Relaxed surfaces of Ga4As3P (P-43m)

Miller indices refer to the conventional cell with roughly a = 5.7 Å. A slab's termination, or an adsorbate's site, needn't be the most stable one. Unless it was free, the lattice is the bulk crystal's, which may come from another functional.

A (110) slab (9 As, 12 Ga and 3 P atoms), relaxed in r2SCAN+rVV10 with the first 8 atoms held:
24
Lattice="5.5926 0 0 0 7.9091 0 0 0 23.8603" pbc="T T F"
P 0 0 10.925
Ga 4.218 1.943 10.925
As 0 3.955 10.925
Ga 4.218 5.966 10.925
Ga 1.374 0 12.868
As 2.796 1.977 12.902
Ga 1.374 3.955 12.936
As 2.796 5.932 12.902
As 0.188 0 6.715
P 0.132 3.955 6.838
Ga 4.591 1.996 7.379
Ga 4.591 5.913 7.379
Ga 1.314 0 8.916
As 2.765 1.965 8.947
Ga 1.355 3.955 8.869
As 2.765 5.944 8.947
As 5.561 0 14.874
P 5.554 3.955 14.853
Ga 4.173 2.019 14.956
Ga 4.173 5.89 14.956
Ga 1.809 0 16.426
Ga 1.713 3.955 16.389
As 2.948 2.012 17.102
As 2.948 5.897 17.102

A (100) slab (18 As, 24 Ga and 6 P atoms), relaxed in r2SCAN+rVV10:
48
Lattice="5.5926 0 0 0 11.1852 0 0 0 30.7178" pbc="T T F"
As 0.487 8.89 6.911
As 2.289 10.644 6.909
Ga 4.306 4.309 7.791
Ga 4.219 9.815 8.329
Ga 1.639 0.915 8.688
Ga 1.072 7.415 8.709
As 2.843 2.832 9.559
P 5.562 5.597 9.691
As 2.941 8.362 9.851
P 5.457 11.184 9.864
Ga 1.394 4.202 11.022
Ga 4.144 1.469 11.154
Ga 4.267 6.88 11.217
Ga 1.371 9.796 11.158
As 0 2.846 12.529
As 2.771 0.026 12.567
As 2.788 5.523 12.558
As 0.024 8.366 12.594
Ga 1.335 1.392 13.969
Ga 4.229 4.213 14.009
Ga 1.407 6.938 13.989
Ga 4.214 9.817 13.971
P 5.578 0.007 15.348
As 2.78 2.785 15.36
P 0.015 5.599 15.37
As 2.813 8.377 15.358
Ga 4.185 1.345 16.729
Ga 1.379 4.224 16.746
Ga 4.258 6.984 16.749
Ga 1.364 9.806 16.708
As 5.569 2.773 18.123
As 2.822 5.618 18.151
As 0 8.439 18.188
As 2.805 11.115 18.159
Ga 1.325 1.287 19.5
Ga 4.222 4.204 19.56
Ga 1.448 7.061 19.564
Ga 4.198 9.794 19.696
As 2.652 2.769 20.867
P 0.136 5.591 20.854
P 0.031 0.004 21.027
As 2.75 8.425 21.158
Ga 4.52 1.822 22.009
Ga 3.954 6.507 22.03
Ga 1.374 4.222 22.388
Ga 1.286 9.901 22.927
As 5.106 3.298 23.806
As 3.304 5.051 23.809

A (331) slab (24 As, 32 Ga and 8 P atoms), relaxed in r2SCAN+rVV10 with the first 24 atoms held:
64
Lattice="7.9091 0 0 3.9546 17.2375 0 0 0 24.5195" pbc="T T F"
Ga 1.943 2.291 10.819
Ga 5.966 2.291 10.819
Ga 3.955 10.871 10.775
Ga 7.909 10.856 10.841
As 3.955 3.629 11.134
P 7.909 3.629 11.134
As 5.932 12.248 11.134
As 9.886 12.248 11.134
Ga 1.943 7.735 12.102
Ga 5.966 7.735 12.102
Ga 3.955 16.315 12.058
Ga 7.909 16.299 12.124
As 1.977 0.454 12.417
As 5.932 0.454 12.417
As 3.955 9.072 12.417
P 7.909 9.072 12.417
Ga 7.909 4.521 13.341
Ga 3.955 4.505 13.407
Ga 5.966 13.178 13.385
Ga 9.852 13.178 13.385
As 1.977 5.897 13.7
As 5.932 5.897 13.7
As 3.955 14.516 13.7
P 7.909 14.516 13.7
As 7.91 4.812 7.084
P 3.955 4.756 7.177
Ga 3.955 16.869 7.445
Ga 2.015 3.526 7.49
Ga 5.895 3.526 7.49
As 7.909 10.279 8.411
As 1.782 1.343 8.5
As 6.126 1.342 8.5
P 3.955 10.171 8.505
Ga 3.954 0.448 8.676
Ga 5.924 8.945 8.756
Ga 9.894 8.946 8.755
Ga 3.955 5.443 9.45
Ga 7.91 5.384 9.488
As 7.909 15.469 9.715
P 3.955 15.584 9.737
As 1.966 6.791 9.837
As 5.945 6.79 9.839
Ga 5.825 14.249 9.91
Ga 9.994 14.249 9.91
Ga 7.91 10.004 14.633
Ga 3.955 10.168 14.693
Ga 2.018 1.337 14.754
Ga 5.885 1.338 14.754
P 3.952 2.701 14.947
As 7.907 2.701 14.971
As 5.985 11.496 15.13
As 9.835 11.497 15.13
Ga 3.952 15.948 15.634
Ga 7.907 15.873 15.596
P 3.955 8.075 15.777
Ga 1.902 6.923 16.024
Ga 6.007 6.923 16.023
As 7.909 8.379 16.444
As 5.958 16.896 16.564
As 9.854 16.897 16.564
Ga 3.954 4.13 16.808
Ga 7.91 4.198 16.882
As 2.013 5.149 17.771
As 5.897 5.147 17.77

A (211) slab (15 As, 20 Ga and 5 P atoms), relaxed in r2SCAN+rVV10 with the first 12 atoms held:
40
Lattice="7.9091 0 0 0 9.6867 0 0 0 25.3558" pbc="T T F"
As 1.977 3.229 11.536
As 5.932 3.229 11.536
Ga 1.943 5.664 11.556
Ga 5.966 5.664 11.556
Ga 3.955 8.893 12.639
P 0 6.458 12.678
As 3.955 6.458 12.678
Ga 0 8.838 12.678
As 1.977 0 13.819
As 5.932 0 13.819
Ga 2.011 2.436 13.839
Ga 5.898 2.436 13.839
As 1.59 0.072 6.786
Ga 7.198 0.647 7.528
Ga 2.101 2.287 7.543
As 4.31 3.054 7.9
P 7.893 3.073 8.049
Ga 3.887 5.291 8.521
Ga 7.794 5.332 8.522
As 5.847 6.565 9.148
Ga 1.972 9.004 9.103
As 1.907 6.476 9.158
Ga 5.838 9.072 9.175
P 3.903 0.011 10.327
Ga 3.967 2.404 10.332
Ga 0.004 2.417 10.404
As 0.001 9.653 10.403
P 3.999 3.352 14.803
As 7.857 3.372 14.824
Ga 7.815 5.819 15.007
Ga 4.079 5.738 15.065
As 1.987 6.222 16.247
Ga 5.958 9.035 16.232
As 5.958 6.531 16.377
Ga 1.989 9.022 16.383
Ga 0.506 2.367 16.928
Ga 3.505 2.44 16.885
P 0.017 0.149 17.379
As 3.995 0.168 17.544
As 1.997 4.137 17.892

A (310) slab (36 As, 48 Ga and 12 P atoms), relaxed in r2SCAN+rVV10:
96
Lattice="11.1852 0 0 0 17.6853 0 0 0 24.6119" pbc="T T F"
As 10.612 2.976 7.041
P 10.656 11.827 7.133
As 8.961 10.18 7.545
As 2.878 1.067 7.622
As 8.813 1.307 7.6
As 2.853 9.829 7.579
Ga 1.936 7.648 7.747
Ga 2.012 16.545 7.706
Ga 10.086 4.934 8.304
Ga 3.713 6.031 8.336
Ga 10.077 13.706 8.3
Ga 3.736 14.899 8.322
As 5.808 16.052 8.518
P 5.68 7.168 8.59
Ga 1.195 2.432 8.736
Ga 1.244 11.289 8.676
As 11.071 15.883 8.698
P 11.101 7.007 8.776
Ga 7.35 2.466 9.097
Ga 7.464 11.266 9.071
Ga 4.262 0.087 9.439
Ga 4.225 8.866 9.416
Ga 9.735 0.122 9.599
As 2.661 4.278 9.628
Ga 9.779 8.9 9.556
As 2.662 13.158 9.622
As 8.264 4.549 9.796
As 8.281 13.369 9.822
P 5.59 1.783 10.477
Ga 6.787 6.379 10.48
As 5.594 10.623 10.455
Ga 6.789 15.175 10.542
P 11.148 1.725 10.629
Ga 1.325 6.144 10.574
As 11.177 10.575 10.646
Ga 1.277 14.968 10.591
As 2.788 7.987 11.313
As 2.782 16.813 11.279
Ga 4.158 3.48 11.392
As 8.369 8.025 11.374
Ga 4.17 12.409 11.395
As 8.382 16.838 11.395
Ga 9.757 3.473 11.488
Ga 9.763 12.376 11.545
Ga 6.976 0.945 12.24
Ga 1.368 0.845 12.288
As 5.517 5.318 12.256
Ga 6.96 9.766 12.324
P 5.521 14.159 12.26
As 11.109 5.293 12.356
Ga 1.383 9.666 12.372
P 11.114 14.137 12.352
Ga 4.164 7.139 13.124
Ga 4.17 15.921 13.066
As 2.777 2.586 13.238
Ga 9.751 7.131 13.22
As 2.789 11.458 13.216
Ga 9.763 15.887 13.217
As 8.381 2.624 13.299
As 8.375 11.484 13.333
As 5.585 0.036 13.966
Ga 6.917 4.467 14.038
P 5.555 8.887 13.982
Ga 6.87 13.328 14.021
Ga 1.194 4.232 14.132
P 11.183 8.828 14.134
Ga 1.196 13.122 14.07
As 0.001 17.673 14.157
As 2.671 6.062 14.816
As 2.689 14.928 14.79
As 8.254 6.333 14.983
Ga 4.143 10.489 15.013
As 8.254 15.139 14.99
Ga 4.186 1.711 15.055
Ga 9.817 1.745 15.196
Ga 9.855 10.525 15.173
Ga 1.758 8.145 15.515
Ga 1.872 17.03 15.541
P 5.509 3.604 15.835
Ga 6.788 8.179 15.876
As 5.479 12.413 15.914
Ga 6.836 17.007 15.936
P 0.087 3.443 16.022
As 0.216 12.245 16.093
Ga 9.305 4.581 16.276
Ga 4.493 5.677 16.308
Ga 9.328 13.398 16.29
Ga 4.485 14.591 16.312
Ga 7.529 2.964 16.865
Ga 7.605 11.752 16.906
As 8.446 0.782 17.033
As 3.22 9.304 17.012
As 8.471 9.544 16.99
As 3.369 0.431 17.067
P 5.063 16.47 17.478
As 5.019 7.635 17.57

A (110) slab (18 As, 24 Ga and 6 P atoms), relaxed in r2SCAN+rVV10:
48
Lattice="7.9091 0 0 0 11.1852 0 0 0 25.8715" pbc="T T F"
As 2.02 8.294 6.741
As 5.889 8.294 6.741
Ga 0 9.33 7.426
Ga 3.955 9.453 7.489
As 0 5.47 8.67
P 3.955 5.555 8.763
Ga 2.003 6.868 8.828
Ga 5.906 6.868 8.828
As 0 0.073 8.937
P 3.955 0.071 9.025
Ga 2.01 1.271 9.449
Ga 5.899 1.271 9.449
Ga 0 4.475 10.84
Ga 3.955 4.456 10.781
As 1.959 8.423 10.845
As 5.95 8.423 10.845
As 1.976 3.01 11.041
As 5.933 3.01 11.041
Ga 3.955 9.802 11.044
Ga 0 9.856 11.089
P 0 5.71 12.906
As 3.955 5.697 12.905
Ga 1.941 7.085 12.877
Ga 5.968 7.085 12.877
P 0 0.117 12.965
As 3.955 0.104 12.967
Ga 1.941 1.492 12.994
Ga 5.968 1.492 12.994
Ga 3.955 4.209 14.828
Ga 0 4.263 14.783
As 1.976 8.603 14.831
As 5.933 8.603 14.831
As 1.959 2.831 15.026
As 5.95 2.831 15.026
Ga 0 10.068 15.031
Ga 3.955 10.048 15.091
Ga 2.01 6.864 16.423
Ga 5.899 6.864 16.423
P 3.955 5.663 16.846
As 0 5.666 16.935
Ga 2.003 1.275 17.044
Ga 5.906 1.275 17.044
P 3.955 11.147 17.109
As 0 11.063 17.202
Ga 0 3.738 18.445
Ga 3.955 3.861 18.382
As 2.02 2.702 19.13
As 5.889 2.702 19.13
